Relaxed point defects in Ca2Te3O8 (C2/c)

Each is one defect in a periodic cell, named by the atoms that it adds and removes. Nearby atoms may have rearranged, and its site needn't be the most stable one. Unless it was free, the lattice is the bulk crystal's, which may come from another functional.

One O vacancy (Ca12O47Te18, charge +2), loosely relaxed in r2SCAN:
77
Lattice="6.7583 -8.6614 0.109 6.7583 8.6614 0.109 -1.5407 0 12.339" pbc="T T T"
O 3.389 0.109 0.335
O 10.177 -2.712 0.502
O 10.184 3.012 0.501
Te 1.758 0.962 0.83
Te 8.566 -1.755 0.944
Te 8.581 3.945 0.947
O 5.577 -2.639 1.787
Ca 3.482 -1.766 1.831
O 1.387 -0.618 1.88
O 5.646 3.373 1.875
Ca 3.463 3.962 1.874
Ca 10.265 1.187 2.028
O 8.189 -3.302 2.12
O 12.454 0.532 2.103
O 8.181 2.411 2.074
O 2.33 1.972 2.282
O 9.12 -0.787 2.418
O 9.164 4.939 2.406
Te 6.419 -3.604 3.098
Te 6.386 2.282 3.18
Te 6.348 7.909 3.166
O 3.947 -0.83 3.985
O 3.533 4.956 3.969
O 10.345 2.019 4.139
O 4.597 -3.549 4.326
O 4.558 2.434 4.293
O 6.794 -2.214 4.361
O 0.505 0.16 4.391
Ca 2.584 1.107 4.407
O 7.054 3.469 4.446
Ca 9.22 -1.721 4.516
O 11.37 -0.531 4.479
Ca 9.252 3.997 4.515
Te 4.659 -1.926 5.288
Te 4.175 3.969 5.404
Te 10.934 1.016 5.584
O 2.716 -2.602 5.868
O 2.588 3.044 5.908
O 9.35 0.095 6.041
Te 1.314 -1.435 6.585
O 2.369 0.088 6.606
O 9.4 -2.965 6.664
O 9.405 2.831 6.692
Te 7.808 -3.909 7.101
Te 7.789 1.952 7.179
O 4.986 -3.429 8.033
Ca 2.854 1.854 8.042
O 5.02 2.393 8.08
Ca 2.816 -4.048 8.168
Ca 9.464 -1.083 8.164
O 7.439 -2.395 8.276
O 1.619 -2 8.321
O 11.61 -0.186 8.309
O 7.43 3.494 8.295
O 8.278 -4.988 8.533
O 8.37 0.907 8.605
Te 5.607 -2.257 9.342
Te 5.602 3.591 9.385
Te 5.364 -7.892 9.686
O 2.638 0.85 10.085
O 2.922 -5.071 10.193
O 9.608 -2.01 10.315
O 3.752 -2.496 10.37
O 3.727 3.327 10.363
Ca 1.717 -1.203 10.52
O -0.426 -0.47 10.524
Ca 8.456 -4.022 10.625
O 6.304 -3.344 10.675
O 6.3 2.494 10.702
Ca 8.416 1.742 10.751
O 10.529 0.538 10.879
Te 3.287 1.829 11.541
Te 3.413 -3.973 11.615
Te 10.058 -1.17 11.895
O 1.801 -3.042 12.022
O 1.752 2.812 12.042
O 8.473 -0.172 12.243

One O vacancy (Ca12O47Te18, charge +1, atomic moments summing to 0.6 μB), loosely relaxed in r2SCAN:
77
Lattice="6.7583 -8.6614 0.109 6.7583 8.6614 0.109 -1.5407 0 12.339" pbc="T T T"
O 10.206 -2.695 0.439
O 3.385 0.12 0.354
O 10.198 3.015 0.493
Te 8.539 -1.846 0.926
Te 1.761 0.971 0.855
Te 8.586 3.925 0.932
Ca 3.478 3.98 1.82
O 8.188 -3.44 1.946
O 5.68 -2.447 1.881
Ca 3.497 -1.776 1.872
O 5.654 3.345 1.864
O 1.402 -0.56 1.962
Ca 10.227 1.134 2.001
O 8.17 2.369 2.012
O 12.403 0.456 2.103
O 2.361 2.008 2.271
O 9.122 -0.876 2.393
O 9.158 4.91 2.4
Te 6.416 -3.606 3.131
Te 6.383 2.213 3.143
Te 6.35 7.952 3.258
O 3.598 4.913 3.939
O 3.678 -0.906 4.01
O 10.321 1.996 4.121
O 4.652 -3.484 4.304
O 4.589 2.366 4.28
O 7.126 -2.446 4.393
O 0.385 0.395 4.417
Ca 2.556 1.085 4.389
O 7.082 3.368 4.418
Ca 9.289 -1.76 4.519
O 11.363 -0.525 4.526
Ca 9.258 4.001 4.511
Te 4.301 -1.949 5.415
Te 4.209 3.914 5.376
Te 10.903 1.046 5.602
O 2.694 -2.806 5.911
O 2.617 3.005 5.875
O 9.325 0.097 6.047
O 2.554 -0.012 6.577
O 9.428 -3.003 6.666
O 9.422 2.775 6.68
Te 0.983 -1.019 6.902
Te 7.815 -3.918 7.068
Te 7.804 1.895 7.15
Ca 2.871 1.828 7.991
Ca 2.716 -3.959 8.051
O 4.916 -3.392 8.105
Ca 9.435 -1.113 8.146
O 5.026 2.352 8.088
O 7.438 -2.432 8.264
O 11.571 -0.264 8.309
O 7.433 3.452 8.251
O 1.557 -1.952 8.422
O 8.304 -5.006 8.498
O 8.37 0.883 8.605
Te 5.61 -2.233 9.374
Te 5.631 3.576 9.353
Te 5.4 -7.923 9.632
O 2.644 0.886 10.068
O 2.883 -4.919 10.161
O 9.615 -1.977 10.288
O 3.773 3.363 10.37
O 3.822 -2.367 10.496
O -0.427 -0.49 10.524
Ca 8.48 -3.999 10.576
Ca 1.737 -1.163 10.582
O 6.323 -3.343 10.682
Ca 8.483 1.801 10.718
O 6.345 2.51 10.686
O 10.573 0.582 10.839
Te 3.309 1.857 11.52
Te 3.426 -3.914 11.625
Te 10.037 -1.131 11.878
O 1.777 2.837 12.008
O 1.824 -2.998 12.069
O 8.501 -0.091 12.2

One Ca vacancy (Ca11O48Te18, charge -2), loosely relaxed in r2SCAN:
77
Lattice="6.7583 -8.6614 0.109 6.7583 8.6614 0.109 -1.5407 0 12.339" pbc="T T T"
O 3.407 0.146 0.381
O 10.132 -2.763 0.49
O 10.165 3.007 0.493
Te 1.806 1.116 0.75
Te 8.483 -1.914 0.89
Te 8.55 3.907 0.923
O 12.147 0.124 1.827
O 8.043 -3.448 1.948
Ca 3.347 -1.69 1.912
O 1.272 -0.415 1.852
Ca 10.094 1.072 1.921
Ca 3.399 4.008 1.901
O 5.491 -2.465 1.953
O 8.09 2.353 1.969
O 5.623 3.465 1.956
O 2.256 2.129 2.192
O 8.98 -0.882 2.356
O 9.099 4.9 2.395
Te 6.343 8.072 3.142
Te 6.261 -3.589 3.22
Te 6.29 2.264 3.211
O 3.434 -0.988 4.029
O 10.413 1.965 4.022
O 3.491 4.945 3.983
O 6.455 -7.733 4.218
O 4.591 2.432 4.342
O 4.593 -3.489 4.443
O 7.028 -2.394 4.411
O 11.257 -0.695 4.423
Ca 9.174 -1.724 4.522
O 7.158 3.334 4.453
Ca 9.329 3.968 4.52
Te 11.132 0.949 5.407
Te 4.139 3.946 5.412
Te 4.122 -1.842 5.48
O 2.571 -2.843 5.991
O 9.386 0.187 5.996
O 2.548 3.144 6.017
O 9.481 2.844 6.639
O 9.387 -2.9 6.651
O 2.897 -0.335 6.862
Te 7.978 1.791 7.031
Te 7.884 -3.962 7.095
Te 1.192 -1.099 7.052
Ca 2.772 1.746 7.955
Ca 2.744 -4.051 8.067
Ca 9.527 -1.119 8.13
O 4.921 2.404 8.085
O 4.904 -3.39 8.176
O 7.425 -2.404 8.25
O 0.741 0.447 8.158
O 7.464 3.33 8.19
O 11.722 -0.573 8.256
O 1.506 -2.17 8.538
O 8.416 -4.922 8.596
O 8.524 0.875 8.557
Te 5.725 3.535 9.305
Te 5.68 -8.057 9.38
Te 5.689 -2.235 9.384
O 2.895 -4.851 10.213
O 2.924 0.934 10.152
O 9.613 -1.971 10.255
O 3.932 3.489 10.542
O 3.89 -2.299 10.617
Ca 1.828 -1.066 10.577
O -0.364 -0.516 10.56
O 6.396 2.386 10.606
Ca 8.58 -3.967 10.67
O 6.386 -3.367 10.684
O 10.672 0.55 10.688
Ca 8.588 1.802 10.661
Te 3.48 1.948 11.606
Te 3.417 -3.84 11.688
Te 10.169 -1.007 11.755
O 1.861 2.832 12.028
O 1.792 -2.95 12.075
O 8.557 -0.078 12.116

One Ca vacancy (Ca11O48Te18, charge -1, atomic moments summing to 0.8 μB), loosely relaxed in r2SCAN:
77
Lattice="6.7583 -8.6614 0.109 6.7583 8.6614 0.109 -1.5407 0 12.339" pbc="T T T"
O 3.548 0.058 0.401
O 10.102 -2.778 0.501
O 10.135 2.989 0.462
Te 1.995 1.075 0.612
Te 8.428 -1.962 0.934
Te 8.523 3.89 0.892
O 1.244 -0.392 1.637
O 12.103 0.107 1.794
Ca 3.352 -1.76 1.923
Ca 10.053 1.063 1.909
O 8.056 2.323 1.919
O 5.644 3.483 1.873
Ca 3.425 4.033 1.942
O 8.037 -3.494 1.996
O 5.54 -2.381 2.017
O 2.209 2.131 2.099
O 8.957 -0.906 2.373
O 9.072 4.86 2.377
Te 6.265 2.25 3.131
Te 6.37 8.144 3.095
Te 6.227 -3.552 3.291
O 3.166 -0.986 4.014
O 10.392 1.977 4.008
O 3.511 5.002 3.986
O 6.456 -7.618 4.105
O 4.506 2.482 4.181
O 4.509 -3.393 4.424
O 11.331 -0.669 4.411
O 7.126 3.271 4.417
O 7.06 -2.422 4.496
Ca 9.198 -1.701 4.549
Ca 9.278 3.984 4.527
Te 11.187 0.995 5.37
Te 4.138 3.933 5.376
Te 3.949 -1.763 5.466
O 2.474 -2.838 6.021
O 9.481 0.193 6.025
O 2.541 3.141 5.975
O 9.516 2.853 6.634
O 9.431 -2.913 6.674
O 2.759 -0.325 6.876
Te 8.069 1.731 7.03
Te 7.897 -3.951 7.086
Te 1.053 -1.067 7.158
Ca 2.763 1.761 7.94
O 4.891 2.491 7.998
Ca 2.738 -4.028 8.073
O 4.903 -3.356 8.131
Ca 9.618 -1.172 8.182
O 7.496 3.272 8.202
O 7.458 -2.407 8.264
O 0.713 0.486 8.297
O 8.4 -4.94 8.582
O 1.425 -2.168 8.607
O 11.862 -0.724 8.572
O 8.653 0.854 8.564
Te 5.768 3.526 9.245
Te 5.706 -2.251 9.375
Te 5.648 -7.954 9.496
O 3.106 0.896 10.121
O 2.89 -4.895 10.203
O 9.567 -1.994 10.295
O 6.31 2.286 10.534
O 3.916 3.534 10.532
O 3.886 -2.348 10.589
Ca 1.937 -1.052 10.575
Ca 8.544 -4.005 10.665
O 6.36 -3.429 10.66
Ca 8.558 1.768 10.663
O 10.709 0.516 10.788
O -0.154 -0.046 10.855
Te 3.615 1.961 11.552
Te 3.405 -3.876 11.672
Te 10.112 -1.072 11.822
O 1.862 2.671 11.979
O 1.789 -2.964 12.062
O 8.532 -0.09 12.125

One Ca vacancy (Ca11O48Te18, charge -3, atomic moments summing to 0.6 μB), loosely relaxed in r2SCAN:
77
Lattice="6.7583 -8.6614 0.109 6.7583 8.6614 0.109 -1.5407 0 12.339" pbc="T T T"
O 3.461 0.119 0.316
O 10.153 -2.809 0.512
O 10.181 2.998 0.482
Te 1.776 0.971 0.636
Te 8.531 -1.937 0.925
Te 8.564 3.886 0.918
O 1.255 -0.666 1.518
O 8.037 -3.475 1.947
Ca 3.351 -1.711 1.867
O 12.345 0.513 1.95
O 5.563 3.399 1.878
Ca 3.305 3.866 1.915
O 5.512 -2.438 1.98
Ca 10.163 1.094 1.975
O 8.091 2.333 1.953
O 2.138 1.944 2.146
O 9.06 -0.903 2.382
O 9.145 4.861 2.391
Te 6.26 -3.578 3.243
Te 6.265 2.269 3.174
Te 6.491 8.273 3.21
O 3.379 -0.998 4.002
O 3.444 4.946 3.961
O 10.361 2.008 4.071
O 4.532 2.452 4.268
O 7.073 -2.404 4.424
O 7.085 3.413 4.373
O 6.259 -7.396 4.536
O 4.58 -3.474 4.45
Ca 9.274 3.98 4.543
Ca 9.212 -1.653 4.57
O 11.282 -0.586 4.568
Te 11.262 1.114 5.449
Te 4.138 3.965 5.378
Te 4.109 -1.813 5.461
O 2.553 -2.809 5.986
O 2.552 3.147 6.007
O 9.079 0.192 6.1
O 9.396 2.83 6.637
O 9.438 -2.938 6.661
O 2.89 -0.331 6.826
Te 1.177 -1.097 7.019
Te 7.999 1.616 6.996
Te 7.912 -3.99 7.073
Ca 2.799 1.753 7.966
Ca 2.69 -4.09 8.06
O 4.876 -3.403 8.143
Ca 9.531 -1.145 8.141
O 0.735 0.471 8.098
O 4.913 2.452 8.087
O 7.433 -2.426 8.217
O 11.726 -0.591 8.253
O 7.489 3.284 8.331
O 1.49 -2.159 8.506
O 8.424 -4.936 8.589
O 8.524 0.817 8.609
Te 5.698 -2.264 9.344
Te 5.797 3.527 9.313
Te 5.695 -8.061 9.353
O 2.925 0.929 10.129
O 2.95 -4.878 10.214
O 9.636 -1.955 10.304
O -0.327 -0.528 10.51
O 6.396 -3.398 10.641
O 3.912 -2.318 10.598
Ca 1.868 -1.078 10.553
Ca 8.565 1.81 10.648
O 3.902 3.493 10.566
Ca 8.602 -3.977 10.684
O 10.705 0.563 10.699
O 6.356 2.354 10.666
Te 3.463 1.948 11.601
Te 3.447 -3.853 11.681
Te 10.201 -0.969 11.78
O 1.828 2.812 12.025
O 1.819 -2.968 12.053
O 8.597 -0.056 12.165

One Te vacancy (Ca12O48Te17, charge -4), loosely relaxed in r2SCAN:
77
Lattice="6.7583 -8.6614 0.109 6.7583 8.6614 0.109 -1.5407 0 12.339" pbc="T T T"
O 10.145 -2.651 0.448
O 3.443 0.049 0.399
O 10.188 2.874 0.551
O 5.753 -2.288 0.738
Te 8.278 -2.003 0.928
Te 1.825 0.889 0.876
Te 8.724 3.981 0.903
Ca 3.879 -1.897 1.9
O 1.416 -0.668 1.932
O 5.591 3.488 1.933
Ca 3.358 4.039 1.85
O 8.121 -3.517 1.967
Ca 10.058 0.99 1.965
O 8.116 2.462 2.023
O 12.335 0.342 2.07
O 2.453 1.902 2.296
O 8.734 -0.874 2.399
O 9.291 4.92 2.404
Te 6.373 2.363 3.191
Te 6.372 7.872 3.195
O 4.004 -0.855 3.988
O 3.449 4.925 3.979
O 10.294 1.901 4.088
O 0.403 0.351 4.317
O 4.621 -3.491 4.378
Ca 2.681 1.002 4.421
O 4.628 2.471 4.356
O 7.16 3.486 4.449
Ca 8.879 -1.882 4.499
O 11.327 -0.668 4.461
Ca 9.392 4.04 4.532
Te 4.463 -1.996 5.447
Te 10.922 0.893 5.512
Te 4.025 3.99 5.479
O 7.006 -2.291 5.649
O 2.563 2.881 5.838
O 2.609 -2.653 5.932
O 9.303 0.057 5.994
O 9.37 -3.082 6.641
O 2.646 0.024 6.568
O 9.444 2.819 6.672
Te 1.183 -1.087 6.935
Te 7.562 -3.739 6.985
Te 7.838 1.927 7.096
Ca 2.53 1.893 8.021
Ca 2.781 -3.966 8.142
O 4.964 -3.293 8.055
Ca 9.411 -1.144 8.12
O 0.58 0.447 8.066
O 4.81 2.43 8.141
O 7.36 3.485 8.141
O 11.587 -0.576 8.21
O 7.401 -2.325 8.346
O 8.28 -4.819 8.532
O 1.683 -1.997 8.479
O 8.417 0.938 8.557
Te 5.601 -8.112 9.367
Te 5.605 -2.132 9.362
Te 5.605 3.569 9.364
O 2.933 -4.821 10.194
O 9.528 -2.004 10.247
O 2.793 0.934 10.17
O 3.809 -2.328 10.381
O -0.377 -0.578 10.516
Ca 8.428 -3.97 10.585
Ca 1.799 -1.147 10.613
O 6.402 2.429 10.585
O 3.85 3.481 10.585
O 6.246 -3.294 10.669
O 10.627 0.44 10.661
Ca 8.682 1.891 10.707
Te 3.372 1.925 11.632
Te 3.655 -3.744 11.742
Te 10.02 -1.098 11.798
O 1.848 -3.087 12.09
O 1.766 2.815 12.053
O 8.56 0.022 12.156

One interstitial O atom (Ca12O49Te18, charge -2), loosely relaxed in r2SCAN:
79
Lattice="6.7583 -8.6614 0.109 6.7583 8.6614 0.109 -1.5407 0 12.339" pbc="T T T"
O 3.767 0.144 0.259
O 10.273 -2.679 0.446
O 10.231 3.063 0.472
Te 8.716 -1.668 0.901
Te 8.618 3.948 0.958
Te 1.142 1.339 1.076
O 6.225 -6.632 1.504
Ca 3.476 -1.574 1.751
Ca 3.501 4.047 1.81
O 5.621 -2.382 1.865
Ca 10.736 1.191 1.939
O 8.254 -3.216 2.003
O 5.731 3.449 1.986
O 1.334 -0.324 2.131
O 8.304 2.451 2.144
O 12.158 -0.564 2.19
O 9.223 -0.675 2.377
O 2.118 2.29 2.353
O 9.199 5.011 2.374
Te 6.463 -3.466 3.108
Te 6.463 2.268 3.205
Te 6.478 7.726 3.524
O 3.632 -0.885 3.944
O 3.615 4.891 3.961
O 10.577 1.864 4.112
O 4.683 -3.458 4.334
Ca 2.477 1.119 4.322
O 4.627 2.346 4.326
O 7.108 -2.269 4.382
Ca 9.329 -1.731 4.435
O 0.24 0.549 4.447
Ca 9.414 3.894 4.433
O 7.175 3.371 4.519
O 11.504 -0.777 4.8
Te 4.221 -1.905 5.382
Te 4.172 3.885 5.419
Te 11.042 0.925 5.659
O 2.625 -2.816 5.832
O 2.574 2.976 5.859
O 9.377 0.082 5.984
O 2.669 -0.065 6.487
O 9.388 -2.982 6.604
O 9.48 2.771 6.603
Te 1.1 -0.994 6.969
Te 7.765 -3.846 7.051
Te 7.818 1.961 7.085
Ca 2.716 -4.002 8.004
O 0.609 0.545 8.018
O 4.903 -3.399 8.108
O 7.346 -2.286 8.107
Ca 9.406 -1.077 8.09
O 11.558 -0.366 8.123
Ca 2.711 1.825 8.054
O 4.926 2.362 8.08
O 7.435 3.499 8.115
O 1.743 -1.954 8.422
O 8.315 -4.852 8.508
O 8.388 0.934 8.542
Te 5.607 -8.018 9.349
Te 5.59 -2.218 9.365
Te 5.465 3.547 9.432
O 2.669 0.902 10.115
O 2.889 -4.885 10.152
O 9.577 -1.99 10.203
O -0.494 -0.677 10.355
O 3.797 3.377 10.401
O 3.852 -2.35 10.535
O 6.409 -3.316 10.606
Ca 1.726 -1.113 10.583
O 10.617 0.532 10.615
O 6.391 2.472 10.636
Ca 8.584 -4.044 10.669
Ca 8.531 1.808 10.662
Te 3.41 -3.903 11.644
Te 10.224 -1.067 11.681
Te 3.204 1.604 11.77
O 1.795 -2.98 12.039
O 1.835 2.866 12.105
O 8.667 -0.077 12.178

One interstitial O atom (Ca12O49Te18, charge -1, atomic moments summing to 0.8 μB), loosely relaxed in r2SCAN:
79
Lattice="6.7583 -8.6614 0.109 6.7583 8.6614 0.109 -1.5407 0 12.339" pbc="T T T"
O 3.639 0.17 0.325
O 10.194 -2.742 0.499
O 10.205 3.02 0.487
O 7.093 -6.355 0.613
Te 1.802 1.206 0.781
Te 8.584 -1.83 0.946
Te 8.62 3.951 0.959
Ca 3.493 -1.675 1.827
O 1.372 -0.426 1.865
Ca 3.506 4.04 1.877
O 5.667 -2.358 1.966
O 12.202 0.02 2.036
Ca 10.277 1.127 1.959
O 5.705 3.47 2.01
O 8.193 -3.364 2.061
O 8.211 2.409 2.072
O 2.52 2.029 2.291
O 9.106 -0.811 2.407
O 9.211 4.946 2.412
Te 6.414 -3.535 3.189
Te 6.417 2.269 3.223
Te 6.485 7.916 3.236
O 3.572 -0.893 3.985
O 3.619 4.885 4.012
O 10.477 1.92 4.108
O 0.302 0.633 4.243
O 4.645 -3.426 4.397
Ca 2.529 1.141 4.385
O 4.651 2.36 4.417
O 7.149 -2.42 4.483
Ca 9.323 -1.762 4.515
O 7.185 3.354 4.516
Ca 9.381 3.944 4.513
O 11.475 -0.675 4.621
Te 4.17 -1.872 5.449
Te 4.181 3.908 5.489
Te 11.04 0.933 5.589
O 2.579 -2.791 5.894
O 2.576 2.998 5.906
O 9.389 0.102 6.017
O 2.629 -0.069 6.534
O 9.398 -2.971 6.665
O 9.416 2.826 6.667
Te 1.026 -0.964 6.996
Te 7.774 -3.847 7.093
Te 7.805 1.93 7.097
Ca 2.674 -3.974 8.047
O 4.856 -3.331 8.094
O 7.341 -2.284 8.149
O 0.598 0.577 8.073
Ca 2.669 1.817 8.059
O 4.86 2.398 8.085
Ca 9.437 -1.075 8.167
O 11.615 -0.432 8.169
O 7.353 3.46 8.184
O 1.61 -1.966 8.446
O 8.331 -4.845 8.559
O 8.372 0.926 8.56
Te 5.563 -7.995 9.386
Te 5.577 -2.178 9.359
Te 5.53 3.532 9.401
O 2.813 0.833 10.129
O 2.854 -4.89 10.169
O 9.564 -2.044 10.268
O 3.82 -2.351 10.531
O -0.468 -0.551 10.463
O 3.788 3.331 10.5
O 6.354 -3.302 10.608
Ca 1.721 -1.128 10.596
O 10.537 0.479 10.577
O 6.339 2.4 10.629
Ca 8.504 -4.033 10.704
Ca 8.517 1.787 10.685
Te 3.429 -3.911 11.638
Te 10.148 -1.046 11.727
Te 3.345 1.738 11.66
O 1.812 -2.998 12.082
O 1.82 2.791 12.096
O 8.555 -0.104 12.169

One interstitial Ca atom (Ca13O48Te18, charge +2), loosely relaxed in r2SCAN:
79
Lattice="6.7583 -8.6614 0.109 6.7583 8.6614 0.109 -1.5407 0 12.339" pbc="T T T"
O 10.172 -2.83 0.475
O 3.414 0.118 0.473
O 10.225 2.948 0.523
Te 1.776 1.001 0.698
Te 8.601 -1.863 0.888
Te 8.622 3.881 0.933
O 1.298 -0.548 1.839
O 5.644 -2.136 1.925
Ca 3.408 -1.773 1.87
O 5.627 3.331 1.919
Ca 3.429 3.971 1.871
O 8.096 -3.371 2.017
Ca 10.122 1.06 1.959
O 12.393 0.556 2.101
O 8.179 2.348 2.059
O 1.919 2.097 2.262
O 9.192 -0.926 2.384
O 9.185 4.865 2.403
Ca 6.37 -6.333 3.154
Te 6.366 -3.229 3.21
Te 6.375 2.198 3.187
Te 6.373 7.949 3.178
O 3.526 -0.92 3.999
O 3.568 4.863 3.977
O 10.838 2.102 4.102
O 0.339 0.576 4.244
O 4.569 2.345 4.311
O 4.639 -3.351 4.383
Ca 2.608 1.075 4.415
O 7.108 -2.144 4.489
Ca 9.343 -1.78 4.512
O 11.446 -0.546 4.514
O 7.13 3.316 4.464
Ca 9.32 3.981 4.51
Te 4.137 3.877 5.445
Te 4.118 -1.837 5.508
Te 10.982 1.005 5.661
O 2.559 -2.825 5.914
O 9.348 0.116 5.903
O 2.534 2.948 5.86
O 2.622 -0.138 6.535
O 9.409 -3.023 6.642
O 9.454 2.711 6.568
Te 1.02 -1.042 7.029
Te 7.785 -3.889 7.114
Te 7.806 1.859 7.073
Ca 2.724 -4.029 8.038
O 4.887 -3.334 8.082
Ca 9.471 -1.14 8.146
O 0.631 0.51 8.113
Ca 2.693 1.76 8.059
O 4.871 2.397 8.092
O 7.398 -2.349 8.209
O 11.652 -0.495 8.214
O 7.414 3.407 8.151
O 1.611 -2.041 8.468
O 8.429 0.876 8.517
O 8.356 -4.911 8.551
Te 5.609 -7.997 9.372
Te 5.61 -2.198 9.362
Te 5.614 3.535 9.35
O 2.861 -4.912 10.169
O 2.824 0.876 10.2
O 9.594 -2.04 10.261
O 3.823 -2.353 10.515
O 6.326 -3.35 10.633
Ca 1.767 -1.131 10.58
O -0.401 -0.448 10.555
O 10.592 0.501 10.635
O 6.35 2.387 10.605
O 3.82 3.418 10.551
Ca 8.493 -4.032 10.682
Ca 8.528 1.754 10.66
Te 3.432 -3.894 11.608
Te 3.434 1.875 11.638
Te 10.174 -1.051 11.711
O 1.811 -3.023 12.081
O 1.783 2.719 12.135
O 8.573 -0.138 12.184

One interstitial Ca atom (Ca13O48Te18, charge +1, atomic moments summing to 0.6 μB), loosely relaxed in r2SCAN:
79
Lattice="6.7583 -8.6614 0.109 6.7583 8.6614 0.109 -1.5407 0 12.339" pbc="T T T"
O 3.398 0.153 0.438
O 10.182 -2.818 0.474
O 10.24 2.943 0.521
Te 1.707 0.959 0.725
Te 8.623 -1.832 0.887
Te 8.63 3.846 0.957
O 1.347 -0.585 1.838
O 5.652 -2.094 1.921
Ca 3.406 -1.761 1.867
O 5.633 3.301 1.921
Ca 3.428 3.963 1.857
O 8.104 -3.341 2.012
Ca 10.241 1.045 1.983
O 12.543 0.678 2.059
O 8.207 2.312 2.077
O 1.933 2.088 2.251
O 9.183 -0.893 2.39
O 9.222 4.843 2.406
Ca 6.374 -6.295 3.165
Te 6.37 -3.197 3.202
Te 6.376 2.165 3.188
Te 6.372 7.841 3.181
O 3.543 -0.887 3.993
O 3.533 4.841 3.974
O 10.82 2.093 4.118
O 0.191 0.693 4.298
O 4.544 2.309 4.298
O 4.636 -3.325 4.376
Ca 2.493 1.056 4.395
O 7.105 -2.109 4.485
Ca 9.347 -1.765 4.515
O 11.398 -0.583 4.521
O 7.121 3.296 4.459
Ca 9.323 3.968 4.523
Te 4.13 3.843 5.421
Te 4.106 -1.815 5.501
Te 11.053 0.961 5.639
O 2.558 -2.818 5.911
O 9.363 0.155 5.938
O 2.519 2.943 5.862
O 2.6 -0.14 6.519
O 9.409 -3.014 6.645
O 9.447 2.768 6.606
Te 0.995 -1.047 7.005
Te 7.792 -3.887 7.107
Te 7.846 1.848 7.074
Ca 2.705 -4.021 8.039
Ca 2.68 1.754 8.048
O 4.879 -3.34 8.088
O 0.615 0.51 8.093
O 4.86 2.368 8.094
O 7.394 -2.347 8.203
Ca 9.474 -1.137 8.15
O 11.65 -0.508 8.215
O 7.403 3.385 8.171
O 8.355 -4.908 8.548
O 1.595 -2.033 8.456
O 8.45 0.875 8.537
Te 5.606 -8.006 9.368
Te 5.61 -2.203 9.361
Te 5.613 3.5 9.354
O 2.864 -4.908 10.172
O 2.791 0.876 10.182
O 9.611 -2.031 10.271
O 3.826 -2.349 10.519
O -0.412 -0.476 10.535
O 3.825 3.395 10.541
O 6.334 -3.352 10.627
Ca 1.757 -1.131 10.574
O 10.602 0.504 10.643
O 6.356 2.36 10.613
Ca 8.511 -4.023 10.68
Ca 8.538 1.752 10.672
Te 3.427 -3.89 11.614
Te 3.389 1.859 11.641
Te 10.202 -1.052 11.73
O 1.811 -3.014 12.077
O 1.783 2.77 12.106
O 8.6 -0.139 12.201

One interstitial Te atom (Ca12O48Te19, charge +4), loosely relaxed in r2SCAN:
79
Lattice="6.7583 -8.6614 0.109 6.7583 8.6614 0.109 -1.5407 0 12.339" pbc="T T T"
O 9.844 -2.853 0.447
O 3.158 -0.054 0.379
O 10.094 3.002 0.442
Te 7.932 -2.385 0.609
Te 8.435 3.912 0.84
Te 1.641 0.889 0.93
Te 11.034 -1.575 1.5
O 7.874 -3.884 1.703
O 5.661 -2.537 1.71
O 5.585 3.49 1.816
Ca 3.373 -1.839 1.903
O 8.019 2.333 1.913
Ca 3.336 3.822 1.9
O 1.156 -0.595 2.077
Ca 10.117 1.365 2.07
O 9.454 -0.974 2.295
O 12.075 0.035 2.314
O 2.292 1.898 2.321
O 9.044 4.835 2.337
Te 6.264 2.33 3.104
Te 6.166 -3.666 3.153
Te 6.371 7.969 3.679
O 3.572 -0.716 3.941
O 10.229 -3.55 4.014
O 4.439 -3.247 4.138
O 10.268 2.069 4.127
O 7.079 -2.471 4.197
O 4.417 2.591 4.194
O 0.258 0.77 4.449
O 6.991 3.456 4.375
Ca 2.485 1.263 4.486
Ca 9.146 4.07 4.512
Ca 9.134 -1.627 4.623
O 11.355 -0.501 4.791
Te 4.105 4.104 5.345
Te 4.183 -1.713 5.367
Te 10.825 1.192 5.689
O 2.612 -2.678 5.901
O 2.524 3.197 5.924
O 9.227 0.233 6.065
O 2.822 -0.129 6.499
O 9.292 -2.844 6.724
O 9.355 2.815 6.658
Te 1.245 -1.12 6.926
Te 7.725 1.912 7.146
Te 7.845 -3.932 7.277
O 11.599 -0.094 7.841
O 0.767 0.536 7.933
Ca 2.788 -4.05 8.072
Ca 2.9 1.742 8.075
Ca 9.493 -1.021 8.175
O 5.058 2.338 8.206
O 7.453 3.469 8.276
O 5.017 -3.515 8.399
O 1.818 -1.978 8.454
O 8.512 -5 8.631
O 8.269 0.866 8.588
O 7.515 -2.545 8.71
Te 5.795 -7.765 8.946
Te 5.717 3.562 9.436
Te 5.6 -2.232 9.559
O -0.534 -0.559 10.045
O 2.814 -4.946 10.158
O 10.265 -2.063 10.171
O 2.823 0.869 10.198
O 10.771 0.701 10.392
Ca 8.734 -3.9 10.622
Ca 1.798 -1.129 10.588
O 3.895 3.412 10.588
O 3.879 -2.41 10.701
Ca 8.576 1.708 10.684
O 6.455 2.48 10.758
O 6.367 -3.235 11.128
Te 11.185 -0.91 11.27
Te 3.262 -4.031 11.703
Te 3.376 1.901 11.65
O 1.693 -3.029 12.03
O 1.766 2.794 12.06
O 9.345 -0.387 12.356
